Relaxed structures from a DFT study of an adlayer of atomic N on Si-terminated TaSi2(10-12)

They can include metastable forms and reference structures, such as a clean host or a free molecule. Learned potentials proposed many of the starting structures, and made any amorphous part.

A slab (N21Si60Ta27), relaxed in rev-vdW-DF2 with the first 45 atoms held:
108
Lattice="14.3049 0 0 -4.6427 10.6756 0 0 0 22.5" pbc="T T F"
Si 10.787 1.638 6
Si 6.519 2.264 6.038
Si -0.298 5.197 6
Si 9.74 5.822 6.038
Si 2.923 8.755 6
Si -1.344 9.381 6.038
Si 13.721 0.529 6.488
Si 2.636 4.087 6.488
Si 5.857 7.646 6.488
Ta 8.317 0.564 6.88
Si 4.068 1.101 6.86
Ta 11.538 4.123 6.88
Si 7.289 4.66 6.86
Ta 0.454 7.681 6.88
Si 10.509 8.218 6.86
Ta 0.257 3.004 7.31
Ta 3.478 6.563 7.31
Ta 6.698 10.121 7.31
Ta 1.67 0.107 7.74
Ta 4.891 3.665 7.74
Ta 8.112 7.224 7.74
Si 9.069 3.049 7.759
Si -2.015 6.607 7.759
Si 1.205 10.166 7.759
Si 12.182 1.921 8.132
Si 1.098 5.48 8.132
Si 4.319 9.038 8.132
Si 6.761 2.045 8.581
Si 2.493 2.671 8.62
Si 9.981 5.604 8.581
Si 5.714 6.229 8.62
Si -1.103 9.162 8.581
Si 8.935 9.788 8.62
Si 9.695 0.936 9.069
Si -1.389 4.494 9.069
Si 1.831 8.053 9.069
Si 0.042 1.508 9.442
Si 3.263 5.067 9.442
Si 6.483 8.625 9.442
Ta 4.291 0.971 9.461
Ta 7.512 4.53 9.461
Ta 10.733 8.088 9.461
Ta 10.536 3.411 9.891
Ta -0.548 6.97 9.891
Ta 2.672 10.528 9.891
Ta 11.928 0.508 10.234
Si 5.038 3.457 10.29
Ta 0.862 4.09 10.272
Si 8.294 7.029 10.268
Si -2.797 10.582 10.265
Ta 4.138 7.666 10.41
Si 0.233 9.434 10.647
Si 8.125 2.315 10.671
Si 11.348 5.809 10.729
Si 12.815 3.066 11.145
Si 4.972 10.256 11.072
Si 2.689 2.467 11.199
Si 5.96 5.974 11.21
Si 1.743 6.592 11.201
Si 9.118 9.68 11.277
Si 5.795 1.349 11.517
Si 9.21 4.829 11.654
Si -2.204 7.949 11.702
Ta 6.819 8.545 11.941
Si 10.333 1.81 12.008
Si 2.453 8.99 12.031
Ta 0.471 1.425 12.076
Ta 3.574 4.821 12.062
Ta 3.248 0.176 12.518
Ta 6.441 3.714 12.452
Si 0.025 5.256 12.499
Ta 9.547 7.34 12.464
N 3.868 8.307 12.892
Ta 0.243 8.095 13.033
N 7.655 7.213 13.234
N -1.643 8.952 13.2
Ta 7.999 1.121 13.269
N 9.705 5.24 13.398
Si 5.671 0.005 13.537
N 1.427 0.341 13.491
N 11.359 1.703 13.475
N 4.763 3.688 13.523
Si 12.647 2.905 13.596
Ta 11.847 5.461 13.733
Si 4.036 6.717 13.692
N 6.41 9.582 13.688
N -0.004 2.534 13.774
N 1.387 4.879 13.753
N 7.893 2.966 13.897
Si 4.843 9.119 14.145
Si 11.842 0.261 14.18
N 4.316 0.895 14.216
Si 8.299 4.603 14.23
Si -2.737 8.045 14.202
Si 9.82 10.199 14.273
Si 3.877 2.512 14.374
Si 1.323 3.307 14.414
N 9.988 8.539 14.382
N 4.065 10.577 14.524
Si 6.803 6.751 14.622
Si 1.95 6.292 14.655
N 0.896 7.573 14.714
N 12.188 3.986 14.794
N 5.231 7.447 14.798
N -2.088 6.775 15.033
N 13.211 0.252 15.053
N 2.575 2.828 15.341
N 7.385 5.409 15.379

A slab (N21Si60Ta27), relaxed in rev-vdW-DF2 with the first 45 atoms held:
108
Lattice="14.3049 0 0 -4.6427 10.6756 0 0 0 22.5" pbc="T T F"
Si 10.787 1.638 6
Si 6.519 2.264 6.038
Si -0.298 5.197 6
Si 9.74 5.822 6.038
Si 2.923 8.755 6
Si -1.344 9.381 6.038
Si 13.721 0.529 6.488
Si 2.636 4.087 6.488
Si 5.857 7.646 6.488
Ta 8.317 0.564 6.88
Si 4.068 1.101 6.86
Ta 11.538 4.123 6.88
Si 7.289 4.66 6.86
Ta 0.454 7.681 6.88
Si 10.509 8.218 6.86
Ta 0.257 3.004 7.31
Ta 3.478 6.563 7.31
Ta 6.698 10.121 7.31
Ta 1.67 0.107 7.74
Ta 4.891 3.665 7.74
Ta 8.112 7.224 7.74
Si 9.069 3.049 7.759
Si -2.015 6.607 7.759
Si 1.205 10.166 7.759
Si 12.182 1.921 8.132
Si 1.098 5.48 8.132
Si 4.319 9.038 8.132
Si 6.761 2.045 8.581
Si 2.493 2.671 8.62
Si 9.981 5.604 8.581
Si 5.714 6.229 8.62
Si -1.103 9.162 8.581
Si 8.935 9.788 8.62
Si 9.695 0.936 9.069
Si -1.389 4.494 9.069
Si 1.831 8.053 9.069
Si 0.042 1.508 9.442
Si 3.263 5.067 9.442
Si 6.483 8.625 9.442
Ta 4.291 0.971 9.461
Ta 7.512 4.53 9.461
Ta 10.733 8.088 9.461
Ta 10.536 3.411 9.891
Ta -0.548 6.97 9.891
Ta 2.672 10.528 9.891
Si 5.124 3.478 10.321
Ta 0.865 4.133 10.321
Si 8.321 7.023 10.327
Si -2.829 10.565 10.332
Ta 11.957 0.546 10.425
Ta 4.096 7.661 10.389
Si 8.117 2.284 10.672
Si 11.35 5.872 10.717
Si 0.154 9.431 10.693
Si 12.854 3.087 11.142
Si 1.691 6.682 11.106
Si 4.966 10.14 11.066
Si 2.857 2.439 11.206
Si 5.906 5.987 11.241
Si 9.019 4.861 11.38
Si 9.219 9.637 11.366
Si 5.71 1.297 11.624
Si -2.031 8.496 11.652
Ta 3.514 4.82 11.936
Ta 0.546 1.588 11.958
Ta 6.85 8.442 11.953
Si 10.231 2.061 12.066
Si -0.79 5.366 12.051
Si 2.1 8.967 12.147
N 1.601 3.628 12.282
Ta 3.243 0.283 12.484
N 11.598 1.186 12.681
Ta 6.451 3.861 12.752
Ta 9.645 7.161 12.819
N 3.566 8.306 12.757
Ta 7.99 1.109 13.133
Ta 11.208 4.475 13.137
N 9.042 5.06 13.091
N 4.608 3.57 13.318
Ta -0.172 7.729 13.394
Si 3.871 6.792 13.498
Si 7.08 10.348 13.453
N 0.109 5.622 13.558
N 7.819 7.542 13.561
Si 4.884 9.131 13.62
N 1.133 9.213 13.655
Si 9.843 10.145 13.741
N 1.476 0.652 13.757
Si 12.921 1.937 13.759
Si 1.502 4.574 13.797
Si 5.651 0.261 13.949
N 2.772 5.666 13.918
N 7.751 2.805 13.961
N 11.088 6.26 14.031
Si 3.602 2.506 14.146
Si 6.576 6.624 14.198
N 12.02 3.277 14.305
N 10.273 8.63 14.319
N 4.345 10.591 14.267
N 13.038 0.173 14.443
N 4.141 0.928 14.462
N 5.142 7.499 14.472
N 6.754 5.037 14.574
Si -2.66 7.73 14.607
Si 8.379 4.314 14.726
N 2.129 3.164 14.788
Si 0.908 1.903 14.956
N -1.101 8.066 14.994

A slab (N21Si60Ta27), relaxed in rev-vdW-DF2 with the first 45 atoms held:
108
Lattice="14.3049 0 0 -4.6427 10.6756 0 0 0 22.5" pbc="T T F"
Si 10.787 1.638 6
Si 6.519 2.264 6.038
Si -0.298 5.197 6
Si 9.74 5.822 6.038
Si 2.923 8.755 6
Si -1.344 9.381 6.038
Si 13.721 0.529 6.488
Si 2.636 4.087 6.488
Si 5.857 7.646 6.488
Ta 8.317 0.564 6.88
Si 4.068 1.101 6.86
Ta 11.538 4.123 6.88
Si 7.289 4.66 6.86
Ta 0.454 7.681 6.88
Si 10.509 8.218 6.86
Ta 0.257 3.004 7.31
Ta 3.478 6.563 7.31
Ta 6.698 10.121 7.31
Ta 1.67 0.107 7.74
Ta 4.891 3.665 7.74
Ta 8.112 7.224 7.74
Si 9.069 3.049 7.759
Si -2.015 6.607 7.759
Si 1.205 10.166 7.759
Si 12.182 1.921 8.132
Si 1.098 5.48 8.132
Si 4.319 9.038 8.132
Si 6.761 2.045 8.581
Si 2.493 2.671 8.62
Si 9.981 5.604 8.581
Si 5.714 6.229 8.62
Si -1.103 9.162 8.581
Si 8.935 9.788 8.62
Si 9.695 0.936 9.069
Si -1.389 4.494 9.069
Si 1.831 8.053 9.069
Si 0.042 1.508 9.442
Si 3.263 5.067 9.442
Si 6.483 8.625 9.442
Ta 4.291 0.971 9.461
Ta 7.512 4.53 9.461
Ta 10.733 8.088 9.461
Ta 10.536 3.411 9.891
Ta -0.548 6.97 9.891
Ta 2.672 10.528 9.891
Ta 11.925 0.495 10.279
Si 5.055 3.503 10.298
Ta 0.857 4.041 10.297
Si 8.26 7.043 10.274
Ta 4.074 7.584 10.256
Si -2.829 10.612 10.256
Si 8.18 2.286 10.58
Si 11.402 5.922 10.652
Si 0.29 9.454 10.655
Si 4.878 10.141 11.22
Si 2.701 2.459 11.296
Si 12.779 3.09 11.277
Si 5.864 6.024 11.276
Si 1.697 6.575 11.281
Si 9.11 9.61 11.266
Si -1.989 8.427 11.385
Si 5.757 1.37 11.498
Si 9.084 4.897 11.456
Ta 3.559 4.878 12.049
Ta 6.777 8.511 12.022
Ta 0.377 1.34 12.066
Si 10.406 1.672 12.114
Si 2.577 8.818 12.065
Si -0.497 5.272 12.263
Ta 3.134 0.088 12.505
Ta 9.438 7.318 12.584
Ta 6.417 3.819 12.679
Ta 7.898 1.113 13.005
Ta 0.259 8.117 13.014
Ta 11.355 4.826 13.064
N -1.705 8.609 13.132
N 9.34 5.272 13.206
N 4.625 3.489 13.312
N 1.326 0.059 13.367
N 7.675 7.375 13.465
N 3.608 8.388 13.516
Si 0.957 10.592 13.508
N 11.418 1.363 13.625
N 8.013 2.917 13.59
N 0.533 4.731 13.745
Si 12.493 2.666 13.844
N -0.213 2.156 13.936
N 6.213 9.404 13.864
Si 4.583 9.737 13.854
N 3.154 5.682 14.042
Si 1.518 6.075 13.982
Si -2.515 7.273 13.971
Si 3.653 2.347 14.124
N 4.27 0.774 14.228
Si 9.932 9.713 14.216
Si 1.013 3.218 14.306
Si 7.309 10.568 14.26
N 6.898 4.937 14.44
Si 4.05 7.028 14.396
N 10.323 8.071 14.363
Si 8.515 4.3 14.539
Si 6.623 6.567 14.504
N 8.504 0.327 14.644
N 11.762 3.936 14.663
N 0.805 7.418 14.678
N 2.397 2.848 15.062
N 8.667 10.291 15.096
N 5.353 7.153 15.363

A slab (N24Si60Ta27), relaxed in rev-vdW-DF2 with the first 45 atoms held:
111
Lattice="14.3049 0 0 -4.6427 10.6756 0 0 0 22.5" pbc="T T F"
Si 10.787 1.638 6
Si 6.519 2.264 6.038
Si -0.298 5.197 6
Si 9.74 5.822 6.038
Si 2.923 8.755 6
Si -1.344 9.381 6.038
Si 13.721 0.529 6.488
Si 2.636 4.087 6.488
Si 5.857 7.646 6.488
Ta 8.317 0.564 6.88
Si 4.068 1.101 6.86
Ta 11.538 4.123 6.88
Si 7.289 4.66 6.86
Ta 0.454 7.681 6.88
Si 10.509 8.218 6.86
Ta 0.257 3.004 7.31
Ta 3.478 6.563 7.31
Ta 6.698 10.121 7.31
Ta 1.67 0.107 7.74
Ta 4.891 3.665 7.74
Ta 8.112 7.224 7.74
Si 9.069 3.049 7.759
Si -2.015 6.607 7.759
Si 1.205 10.166 7.759
Si 12.182 1.921 8.132
Si 1.098 5.48 8.132
Si 4.319 9.038 8.132
Si 6.761 2.045 8.581
Si 2.493 2.671 8.62
Si 9.981 5.604 8.581
Si 5.714 6.229 8.62
Si -1.103 9.162 8.581
Si 8.935 9.788 8.62
Si 9.695 0.936 9.069
Si -1.389 4.494 9.069
Si 1.831 8.053 9.069
Si 0.042 1.508 9.442
Si 3.263 5.067 9.442
Si 6.483 8.625 9.442
Ta 4.291 0.971 9.461
Ta 7.512 4.53 9.461
Ta 10.733 8.088 9.461
Ta 10.536 3.411 9.891
Ta -0.548 6.97 9.891
Ta 2.672 10.528 9.891
Ta 11.957 0.502 10.313
Si 5.066 3.476 10.297
Ta 0.828 4.072 10.256
Si 8.275 7.072 10.35
Ta 4.065 7.652 10.341
Si -2.77 10.553 10.358
Si 0.176 9.392 10.62
Si 8.232 2.283 10.688
Si 11.288 5.893 10.845
Si 4.933 10.139 11.046
Si 2.796 2.533 11.089
Si 12.8 2.978 11.123
Si 5.88 6.084 11.186
Si 1.717 6.612 11.201
Si 9.141 4.954 11.38
Si 9.202 9.686 11.396
Si 5.899 1.381 11.516
Si -1.934 8.341 11.47
Si -0.916 5.334 11.926
Ta 0.577 1.522 12.016
Ta 6.845 8.662 12.031
Ta 3.599 4.872 12.123
Si 2.023 8.91 12.182
Ta 6.486 3.861 12.433
Si 10.161 2.736 12.749
N 8.267 5.219 12.833
Ta -1.361 10.622 12.836
N 2.659 2.759 12.863
Ta 9.403 7.239 12.937
Ta 8.073 1.199 13.153
N -1.775 8.539 13.18
N 3.352 8.46 13.18
N 11.601 1.892 13.264
N 0.747 9.43 13.413
N 1.521 0.26 13.526
N 4.857 3.871 13.512
N -0.42 5.909 13.525
Si 11.374 0.167 13.606
N 7.551 7.651 13.624
Si 4.928 8.982 13.687
N 0.094 2.433 13.787
Si 1.319 5.448 13.768
N 7.564 2.867 13.946
Ta 11.75 4.668 14.044
Si 3.413 6.884 14.015
Si 9.659 10.229 13.987
N 9.604 0.051 14.077
Si 5.906 0.256 14.15
N 4.383 1.021 14.24
N 9.982 3.819 14.183
N 10.93 6.433 14.206
Si 3.838 2.665 14.291
Si 1.507 3.228 14.313
Si 8.349 4.399 14.399
Ta -0.042 7.758 14.351
Si 12.88 2.128 14.496
N 10.008 8.669 14.472
Si -2.736 7.977 14.626
N 12.887 0.329 14.659
Si 6.594 6.687 14.679
N 5.017 7.418 14.715
N 1.788 6.822 14.759
N 12.585 3.588 15.328
N 7.334 5.372 15.35
N 2.688 2.987 15.466
N -1.354 8.009 15.645

A slab (N24Si60Ta27), relaxed in rev-vdW-DF2 with the first 45 atoms held:
111
Lattice="14.3049 0 0 -4.6427 10.6756 0 0 0 22.5" pbc="T T F"
Si 10.787 1.638 6
Si 6.519 2.264 6.038
Si -0.298 5.197 6
Si 9.74 5.822 6.038
Si 2.923 8.755 6
Si -1.344 9.381 6.038
Si 13.721 0.529 6.488
Si 2.636 4.087 6.488
Si 5.857 7.646 6.488
Ta 8.317 0.564 6.88
Si 4.068 1.101 6.86
Ta 11.538 4.123 6.88
Si 7.289 4.66 6.86
Ta 0.454 7.681 6.88
Si 10.509 8.218 6.86
Ta 0.257 3.004 7.31
Ta 3.478 6.563 7.31
Ta 6.698 10.121 7.31
Ta 1.67 0.107 7.74
Ta 4.891 3.665 7.74
Ta 8.112 7.224 7.74
Si 9.069 3.049 7.759
Si -2.015 6.607 7.759
Si 1.205 10.166 7.759
Si 12.182 1.921 8.132
Si 1.098 5.48 8.132
Si 4.319 9.038 8.132
Si 6.761 2.045 8.581
Si 2.493 2.671 8.62
Si 9.981 5.604 8.581
Si 5.714 6.229 8.62
Si -1.103 9.162 8.581
Si 8.935 9.788 8.62
Si 9.695 0.936 9.069
Si -1.389 4.494 9.069
Si 1.831 8.053 9.069
Si 0.042 1.508 9.442
Si 3.263 5.067 9.442
Si 6.483 8.625 9.442
Ta 4.291 0.971 9.461
Ta 7.512 4.53 9.461
Ta 10.733 8.088 9.461
Ta 10.536 3.411 9.891
Ta -0.548 6.97 9.891
Ta 2.672 10.528 9.891
Ta 11.947 0.492 10.318
Si 5.073 3.478 10.282
Ta 0.843 4.091 10.268
Ta 4.073 7.631 10.309
Si -2.753 10.557 10.345
Si 8.285 7.067 10.351
Si 0.146 9.402 10.642
Si 8.221 2.284 10.687
Si 11.283 5.888 10.836
Si 4.924 10.122 11.049
Si 2.817 2.678 11.149
Si 12.817 2.974 11.122
Si 5.902 6.099 11.2
Si 1.715 6.647 11.175
Si 9.2 9.621 11.345
Si 9.138 4.934 11.38
Si 5.862 1.372 11.51
Si -1.93 8.338 11.508
Si -0.928 5.301 11.916
Ta 0.591 1.474 12.031
Ta 6.835 8.644 12.03
Ta 3.645 5.014 12.063
Si 2.023 8.89 12.194
Ta 6.466 3.847 12.425
Si 10.124 2.675 12.739
N 2.582 2.179 12.845
N 8.281 5.191 12.845
Ta -1.469 10.648 12.858
Ta 9.371 7.171 12.969
Ta 8.028 1.157 13.13
N 11.593 1.855 13.244
N -1.819 8.453 13.229
N 3.304 8.483 13.268
N 4.726 3.772 13.379
N 0.704 9.36 13.395
N 1.329 0.046 13.481
N -0.383 5.822 13.503
Si 11.333 0.132 13.586
N 7.514 7.605 13.63
Si 1.372 5.404 13.663
Si 4.907 8.961 13.701
N 0.075 2.388 13.784
N 7.501 2.828 13.927
Ta 11.713 4.541 14.019
N 9.578 0.035 14.067
Si 5.874 0.178 14.128
Si 3.383 6.892 14.06
Si 9.558 10.014 14.053
N 9.934 3.721 14.207
N 10.939 6.318 14.166
N 4.36 0.923 14.32
Si 3.821 2.557 14.258
Si 1.52 3.129 14.251
Si 8.312 4.335 14.398
Ta -0.074 7.678 14.356
Si 12.87 2.05 14.495
N 12.84 0.247 14.639
N 9.942 8.49 14.615
Si 6.553 6.649 14.679
N 4.994 7.407 14.746
Si -2.758 7.854 14.656
N 1.763 6.728 14.758
N 12.556 3.502 15.332
N 7.257 5.3 15.323
N 2.692 2.985 15.412
N -1.372 7.869 15.67

A slab (N24Si60Ta27), relaxed in rev-vdW-DF2 with the first 45 atoms held:
111
Lattice="14.3049 0 0 -4.6427 10.6756 0 0 0 22.5" pbc="T T F"
Si 10.787 1.638 6
Si 6.519 2.264 6.038
Si -0.298 5.197 6
Si 9.74 5.822 6.038
Si 2.923 8.755 6
Si -1.344 9.381 6.038
Si 13.721 0.529 6.488
Si 2.636 4.087 6.488
Si 5.857 7.646 6.488
Ta 8.317 0.564 6.88
Si 4.068 1.101 6.86
Ta 11.538 4.123 6.88
Si 7.289 4.66 6.86
Ta 0.454 7.681 6.88
Si 10.509 8.218 6.86
Ta 0.257 3.004 7.31
Ta 3.478 6.563 7.31
Ta 6.698 10.121 7.31
Ta 1.67 0.107 7.74
Ta 4.891 3.665 7.74
Ta 8.112 7.224 7.74
Si 9.069 3.049 7.759
Si -2.015 6.607 7.759
Si 1.205 10.166 7.759
Si 12.182 1.921 8.132
Si 1.098 5.48 8.132
Si 4.319 9.038 8.132
Si 6.761 2.045 8.581
Si 2.493 2.671 8.62
Si 9.981 5.604 8.581
Si 5.714 6.229 8.62
Si -1.103 9.162 8.581
Si 8.935 9.788 8.62
Si 9.695 0.936 9.069
Si -1.389 4.494 9.069
Si 1.831 8.053 9.069
Si 0.042 1.508 9.442
Si 3.263 5.067 9.442
Si 6.483 8.625 9.442
Ta 4.291 0.971 9.461
Ta 7.512 4.53 9.461
Ta 10.733 8.088 9.461
Ta 10.536 3.411 9.891
Ta -0.548 6.97 9.891
Ta 2.672 10.528 9.891
Si 5.029 3.517 10.28
Ta 0.843 4.116 10.336
Si -2.79 10.472 10.339
Ta 11.999 0.578 10.423
Si 8.324 7.032 10.361
Ta 4.075 7.674 10.371
Si 0.2 9.384 10.61
Si 8.145 2.281 10.715
Si 11.326 5.89 10.744
Si 2.75 2.245 11.068
Si 12.861 3.11 11.082
Si 4.98 10.177 11.105
Si 1.671 6.763 11.209
Si 9.049 4.894 11.432
Si 5.825 6.055 11.351
Si 9.209 9.624 11.392
Si 5.862 1.385 11.469
Si -1.924 8.343 11.459
Ta 0.569 1.402 11.973
Ta 3.359 4.945 12.042
Si -0.908 5.525 11.998
Ta 6.88 8.493 11.978
Si 10.299 2.205 12.12
N 1.854 3.373 12.185
Si 2.036 9.119 12.201
Ta 6.058 3.773 12.639
Ta 3.371 0.011 12.807
N 11.667 1.35 12.758
Ta 9.491 7.267 13.017
N 3.381 8.466 13.057
N -1.707 8.658 13.144
Ta 8.406 0.893 13.196
N 9.158 5.094 13.16
Ta 11.232 4.708 13.392
N 1.587 0.423 13.54
N 4.301 3.698 13.469
N -0.297 6.245 13.461
N 0.868 9.711 13.49
N -0.169 2.534 13.56
N 9.397 2.579 13.619
Si 4.997 8.8 13.615
Si 6.824 10.497 13.641
N 7.696 7.462 13.658
Si 5.901 0.826 13.771
Si 1.28 5.652 13.871
Si 6.368 6.422 13.937
Si 3.354 6.909 13.925
Si 1.207 3.402 13.984
Si 9.727 10.327 14.007
Si 12.628 2.066 14.118
N 6.989 2.329 14.068
Si 8.181 3.756 14.117
N 11.139 6.487 14.118
N 6.84 4.845 14.334
N 5.098 10.44 14.255
N 4.302 1.072 14.394
Ta 0.073 8.025 14.379
N 10.115 8.742 14.446
Si 3.619 2.602 14.567
N 4.982 7.243 14.573
Si -2.619 8.055 14.594
N 12.888 0.345 14.664
N 11.852 3.469 14.652
N 1.846 6.973 14.852
N 2.165 2.86 15.243
N -1.284 8.205 15.641

A slab (N24Si60Ta27), relaxed in rev-vdW-DF2 with the first 45 atoms held:
111
Lattice="14.3049 0 0 -4.6427 10.6756 0 0 0 22.5" pbc="T T F"
Si 10.787 1.638 6
Si 6.519 2.264 6.038
Si -0.298 5.197 6
Si 9.74 5.822 6.038
Si 2.923 8.755 6
Si -1.344 9.381 6.038
Si 13.721 0.529 6.488
Si 2.636 4.087 6.488
Si 5.857 7.646 6.488
Ta 8.317 0.564 6.88
Si 4.068 1.101 6.86
Ta 11.538 4.123 6.88
Si 7.289 4.66 6.86
Ta 0.454 7.681 6.88
Si 10.509 8.218 6.86
Ta 0.257 3.004 7.31
Ta 3.478 6.563 7.31
Ta 6.698 10.121 7.31
Ta 1.67 0.107 7.74
Ta 4.891 3.665 7.74
Ta 8.112 7.224 7.74
Si 9.069 3.049 7.759
Si -2.015 6.607 7.759
Si 1.205 10.166 7.759
Si 12.182 1.921 8.132
Si 1.098 5.48 8.132
Si 4.319 9.038 8.132
Si 6.761 2.045 8.581
Si 2.493 2.671 8.62
Si 9.981 5.604 8.581
Si 5.714 6.229 8.62
Si -1.103 9.162 8.581
Si 8.935 9.788 8.62
Si 9.695 0.936 9.069
Si -1.389 4.494 9.069
Si 1.831 8.053 9.069
Si 0.042 1.508 9.442
Si 3.263 5.067 9.442
Si 6.483 8.625 9.442
Ta 4.291 0.971 9.461
Ta 7.512 4.53 9.461
Ta 10.733 8.088 9.461
Ta 10.536 3.411 9.891
Ta -0.548 6.97 9.891
Ta 2.672 10.528 9.891
Ta 0.841 4.076 10.244
Ta 11.961 0.475 10.29
Si 8.248 7.093 10.332
Si -2.719 10.512 10.314
Si 5.097 3.544 10.384
Ta 4.064 7.681 10.404
Si 8.228 2.272 10.646
Si 11.392 5.874 10.703
Si 0.179 9.364 10.683
Si 2.839 2.63 11.037
Si 12.83 2.984 11.068
Si 1.651 6.545 11.088
Si 4.954 10.192 11.08
Si 9.168 5.053 11.297
Si 9.252 9.606 11.326
Si 5.744 1.461 11.542
Si 5.826 6.097 11.488
Si -1.937 8.308 11.501
Si -0.925 5.32 11.898
Ta 0.65 1.444 12.044
Ta 3.374 4.943 12.036
Ta 6.845 8.661 12.007
Si 2.061 9.421 12.274
N 2.614 1.954 12.619
Si 10.274 2.573 12.623
N 3.303 8.31 12.725
Ta -1.329 10.605 12.789
N 8.87 5.6 12.874
Ta 6.057 3.892 12.971
Ta 7.967 1.092 13.055
Ta 9.419 7.462 13.211
N -1.846 8.478 13.227
N 1.355 0.119 13.472
N 11.431 1.588 13.501
N -0.188 2.484 13.458
N -0.496 5.821 13.533
Si 4.771 8.974 13.537
N 0.733 9.535 13.519
Si 7.091 10.582 13.587
N 4.301 3.675 13.67
N 7.689 2.941 13.769
Si 1.307 5.317 13.762
Si 3.305 6.856 13.768
N 7.651 7.795 13.849
N 10.267 3.821 13.941
Si 8.517 4.413 14.091
Si 6.366 6.67 14.084
N 4.307 10.525 14.099
Si 5.697 0.45 14.243
Ta 11.954 4.791 14.233
Si 3.181 2.431 14.276
Ta 0.001 7.753 14.256
N 11.023 6.428 14.396
N 4.071 0.928 14.454
Si 12.809 2.014 14.466
N 4.856 7.426 14.505
Si -4.424 10.206 14.52
N 6.95 5.144 14.568
N 1.765 6.821 14.638
N 13.023 0.271 14.805
Si 0.576 3.404 14.841
Si -2.603 7.956 14.806
N 10.147 8.65 14.989
N 1.955 2.644 15.391
N -1.237 3.474 15.424
N -1.148 7.953 15.699

A slab (N25Si60Ta27), relaxed in rev-vdW-DF2 with the first 45 atoms held:
112
Lattice="14.3049 0 0 -4.6427 10.6756 0 0 0 22.5" pbc="T T F"
Si 10.787 1.638 6
Si 6.519 2.264 6.038
Si -0.298 5.197 6
Si 9.74 5.822 6.038
Si 2.923 8.755 6
Si -1.344 9.381 6.038
Si 13.721 0.529 6.488
Si 2.636 4.087 6.488
Si 5.857 7.646 6.488
Ta 8.317 0.564 6.88
Si 4.068 1.101 6.86
Ta 11.538 4.123 6.88
Si 7.289 4.66 6.86
Ta 0.454 7.681 6.88
Si 10.509 8.218 6.86
Ta 0.257 3.004 7.31
Ta 3.478 6.563 7.31
Ta 6.698 10.121 7.31
Ta 1.67 0.107 7.74
Ta 4.891 3.665 7.74
Ta 8.112 7.224 7.74
Si 9.069 3.049 7.759
Si -2.015 6.607 7.759
Si 1.205 10.166 7.759
Si 12.182 1.921 8.132
Si 1.098 5.48 8.132
Si 4.319 9.038 8.132
Si 6.761 2.045 8.581
Si 2.493 2.671 8.62
Si 9.981 5.604 8.581
Si 5.714 6.229 8.62
Si -1.103 9.162 8.581
Si 8.935 9.788 8.62
Si 9.695 0.936 9.069
Si -1.389 4.494 9.069
Si 1.831 8.053 9.069
Si 0.042 1.508 9.442
Si 3.263 5.067 9.442
Si 6.483 8.625 9.442
Ta 4.291 0.971 9.461
Ta 7.512 4.53 9.461
Ta 10.733 8.088 9.461
Ta 10.536 3.411 9.891
Ta -0.548 6.97 9.891
Ta 2.672 10.528 9.891
Si 5.048 3.514 10.306
Ta 0.84 4.107 10.325
Si -2.769 10.494 10.33
Ta 11.992 0.562 10.421
Si 8.278 7.061 10.375
Ta 4.1 7.718 10.417
Si 0.187 9.383 10.603
Si 8.142 2.316 10.688
Si 11.34 5.882 10.702
Si 2.772 2.239 11.041
Si 12.847 3.096 11.077
Si 4.938 10.295 11.145
Si 1.686 6.736 11.183
Si 5.85 6.032 11.318
Si 9.058 4.972 11.384
Si 5.837 1.389 11.541
Si -1.93 8.32 11.465
Si 9.142 9.653 11.527
Ta 0.576 1.445 11.965
Ta 3.358 4.915 12.023
Si -0.967 5.452 12.009
Ta 6.733 8.511 11.966
Si 2.131 8.999 12.112
Si 10.267 2.158 12.16
N 1.881 3.351 12.153
Ta 6.059 3.814 12.734
Ta -1.22 10.651 12.695
N 11.708 1.466 12.875
N 3.556 8.376 12.908
N 9.068 5.228 13.095
Ta 9.419 7.355 13.07
N -1.722 8.62 13.153
Ta 8.168 1.126 13.293
N 4.279 3.579 13.424
Ta 11.144 4.617 13.422
N -0.288 6.165 13.439
N 0.863 9.522 13.352
N 1.654 0.48 13.498
N -0.125 2.654 13.535
Si 7.396 10.571 13.464
N 9.49 2.807 13.643
N 7.641 7.493 13.696
N 6.153 9.541 13.714
Si 5.838 0.484 13.821
Si 1.338 5.644 13.785
Si 3.437 6.848 13.836
Si 1.297 3.407 13.99
N 7.064 2.656 14.062
Si 8.226 3.985 14.14
N 11.053 6.456 14.079
Si -4.361 10.364 14.128
Si 12.72 2.201 14.2
Si 6.337 6.586 14.248
Si 4.61 9.089 14.166
N 4.311 0.923 14.444
N 6.788 4.996 14.447
Ta 0.058 7.913 14.356
N 10.16 8.752 14.548
Si 3.657 2.47 14.551
Si -2.61 7.973 14.605
N 3.826 10.509 14.639
N 13.134 0.46 14.7
N 1.899 6.981 14.744
N 4.893 7.366 14.75
N 11.955 3.586 14.757
N 2.221 2.796 15.242
N -1.274 8.07 15.65
